Relaxed structures: Fm-3m NaCl(100) on I-42m Cu2CdSnS4(001)

2 cells of NaCl(100) on 1 of Cu2CdSnS4(001), with [010] along [100]; the film is strained by +0.1% and +0.1% in the plane and +0.2% along its normal. The learned potential PET-MAD placed the film on the substrate, for up to three pairs of terminations. DFT then relaxed up to 6 Å on each side of the interface, with the rest of the substrate held and the rest of the film rigid, and the same atoms of each slab alone.

The strained slab of Fm-3m NaCl(100) alone (14 Cl and 14 Na atoms), relaxed in r2SCAN+rVV10:
28
Lattice="5.559 0 0 0 5.559 0 0 0 30.24" pbc="T T F"
Cl 4.415 1.577 6.736
Cl 1.635 4.356 6.729
Na 1.637 1.581 6.837
Na 4.415 4.36 6.841
Na 4.415 1.567 9.534
Na 1.634 4.348 9.532
Cl 1.634 1.569 9.569
Cl 4.414 4.346 9.572
Na 1.63 1.562 12.338
Cl 4.41 1.562 12.338
Cl 1.63 4.341 12.338
Na 4.41 4.341 12.338
Cl 1.63 1.562 15.119
Na 4.41 1.562 15.119
Na 1.63 4.341 15.119
Cl 4.41 4.341 15.119
Na 1.63 1.562 17.899
Cl 4.41 1.562 17.899
Cl 1.63 4.341 17.899
Na 4.41 4.341 17.899
Cl 1.634 1.562 20.667
Na 4.422 1.569 20.698
Na 1.643 4.348 20.698
Cl 4.413 4.342 20.667
Na 1.635 1.564 23.406
Na 4.415 4.343 23.406
Cl 4.414 1.562 23.511
Cl 1.635 4.342 23.511
